Relaxed structures from a DFT study of Al-Ir divacancy in Al3Ir (P63/mmc)

They can include metastable forms and reference structures, such as a clean host or a free molecule. Learned potentials proposed many of the starting structures, and made any amorphous part.

A periodic cell (Al143Ir47), relaxed in r2SCAN:
190
Lattice="12.8153 -7.3989 0 0 14.7978 0 0 0 15.4911" pbc="T T T"
Al 8.583 -2.488 0.622
Al 4.262 -2.424 0.621
Al 6.367 1.221 0.621
Al 10.71 1.204 0.621
Al 4.233 4.911 0.622
Al 8.553 4.974 0.621
Al 2.105 8.604 0.621
Al 6.449 8.62 0.621
Al 0 12.377 0.622
Al 2.219 1.185 0.712
Al 0 5.029 0.712
Al 10.598 8.585 0.712
Ir 8.5 -4.896 1.89
Al 10.802 -3.769 1.903
Al 6.397 -3.671 1.92
Ir 6.362 -1.207 1.926
Ir 10.626 -1.212 1.89
Al 8.513 -0.004 1.921
Al 0 0.142 1.902
Ir 4.316 2.503 1.891
Ir 8.543 2.467 1.937
Al 2.014 3.63 1.9
Al 6.419 3.728 1.921
Al 10.698 3.675 1.921
Ir 10.689 6.108 1.89
Ir 2.191 6.187 1.89
Ir 6.454 6.193 1.926
Al 4.303 7.396 1.921
Ir 0 9.813 1.926
Ir 4.272 9.866 1.937
Al 2.117 11.075 1.921
Ir 2.127 13.508 1.891
Al 4.212 0.035 2.084
Al 0 7.33 2.084
Al 8.604 7.434 2.083
Al 8.628 -2.514 3.242
Al 4.187 4.884 3.242
Al 0 12.429 3.242
Al 6.403 1.247 3.253
Al 10.671 1.222 3.253
Al 8.558 4.931 3.253
Al 2.145 8.621 3.253
Al 6.414 8.646 3.253
Al 4.258 12.33 3.253
Al 11.37 -5.767 3.557
Al 1.454 1.629 3.554
Al 0.002 4.136 3.557
Al 10.822 -1.268 4.432
Al 2.177 -1.094 4.432
Al 4.173 2.362 4.433
Al 1.995 6.131 4.432
Al 10.64 6.306 4.431
Al 8.645 9.761 4.432
Al 6.458 -1.262 4.47
Al 8.544 2.467 4.496
Al 6.358 6.137 4.47
Al 0 9.924 4.47
Al 4.272 9.865 4.496
Al 10.778 -3.756 5.618
Al 0.001 0.113 5.619
Al 2.039 3.643 5.618
Ir 4.343 -2.5 5.801
Ir 8.609 -2.503 5.794
Al 4.341 -0.04 5.829
Al 8.613 -0.028 5.776
Ir 6.472 1.19 5.801
Ir 10.686 1.311 5.801
Al 6.349 3.655 5.776
Al 10.67 3.774 5.776
Ir 4.208 4.896 5.794
Ir 8.474 4.899 5.801
Al 4.204 7.371 5.776
Al 8.476 7.359 5.828
Al 0 7.479 5.828
Ir 6.344 8.588 5.801
Ir 2.131 8.71 5.801
Al 6.467 11.053 5.776
Al 2.146 11.172 5.776
Ir 0.001 12.407 5.794
Ir 2.236 1.176 5.894
Ir 0.001 5.048 5.894
Ir 10.581 8.575 5.894
Al 0.001 2.467 6.968
Al 8.598 -4.931 7.097
Al 6.452 -1.258 7.106
Al 10.706 -1.281 7.097
Al 2.107 -1.187 7.097
Al 4.218 2.469 7.097
Al 8.544 2.467 7.113
Al 2.111 6.118 7.097
Al 6.365 6.141 7.106
Al 10.709 6.212 7.097
Al 0 9.915 7.106
Al 4.272 9.866 7.113
Al 4.265 -2.451 8.343
Al 6.392 1.232 8.343
Al 10.688 1.22 8.343
Al 8.551 4.948 8.343
Al 2.127 8.619 8.343
Al 6.424 8.631 8.342
Al 10.707 -6.149 8.391
Al 8.569 -2.48 8.351
Al 2.109 1.25 8.391
Al 0 4.901 8.391
Al 4.248 4.919 8.351
Al 0 12.359 8.351
Ir 8.543 -4.921 9.683
Al 6.404 -3.695 9.664
Al 10.683 -3.701 9.687
Ir 6.402 -1.23 9.671
Ir 10.67 -1.238 9.683
Al 0 0.004 9.686
Al 4.259 0.008 9.684
Al 8.539 0.001 9.665
Ir 0 2.467 9.711
Ir 4.273 2.478 9.684
Ir 8.544 2.467 9.677
Al 2.133 3.698 9.687
Al 6.412 3.704 9.664
Al 10.681 3.695 9.665
Ir 2.146 6.161 9.683
Ir 6.413 6.169 9.671
Ir 10.689 6.16 9.683
Al 0 7.384 9.683
Al 4.277 7.4 9.665
Al 8.557 7.407 9.684
Ir 0 9.859 9.671
Ir 4.272 9.866 9.677
Al 2.135 11.094 9.665
Ir 2.127 13.559 9.684
Al 10.714 -6.146 11.016
Al 8.54 -2.464 10.991
Al 6.405 1.243 10.988
Al 10.674 1.226 10.987
Al 2.102 1.253 11.017
Al 0 4.894 11.017
Al 4.275 4.934 10.991
Al 8.553 4.931 10.987
Al 2.142 8.625 10.987
Al 6.411 8.642 10.987
Al 0 12.329 10.991
Al 4.263 12.33 10.987
Al 8.571 -4.931 12.237
Al 10.691 -1.257 12.237
Al 2.121 -1.21 12.237
Al 6.408 -1.233 12.23
Al 4.244 2.468 12.237
Al 8.544 2.467 12.238
Al 2.124 6.142 12.237
Al 6.407 6.166 12.23
Al 10.694 6.189 12.237
Al 0 9.867 12.23
Al 4.272 9.865 12.238
Al 0 2.467 12.408
Al 6.421 -3.708 13.538
Ir 4.29 -2.475 13.544
Ir 8.571 -2.482 13.547
Al 8.558 -0.006 13.539
Ir 6.425 1.222 13.544
Ir 10.68 1.254 13.544
Al 6.394 3.69 13.538
Al 10.678 3.716 13.539
Ir 4.245 4.917 13.548
Ir 8.525 4.923 13.544
Al 4.257 7.392 13.539
Ir 6.39 8.621 13.544
Ir 2.135 8.653 13.544
Al 2.138 11.115 13.539
Ir 0 12.364 13.547
Al 4.295 -0.013 13.557
Ir 2.182 1.207 13.553
Ir 0 4.986 13.552
Al 0 7.426 13.556
Al 8.52 7.386 13.556
Ir 10.633 8.606 13.551
Al 10.725 -3.725 13.664
Al 0 0.052 13.664
Al 2.091 3.674 13.664
Al 2.146 -1.226 14.854
Al 6.433 -1.248 14.873
Al 10.691 -1.227 14.853
Al 4.271 2.454 14.854
Al 8.543 2.467 14.881
Al 2.124 6.173 14.853
Al 6.382 6.151 14.872
Al 10.669 6.173 14.853
Al 0 9.895 14.873
Al 4.272 9.866 14.881
Al 8.545 9.853 14.853
Al 0.002 2.467 15.418
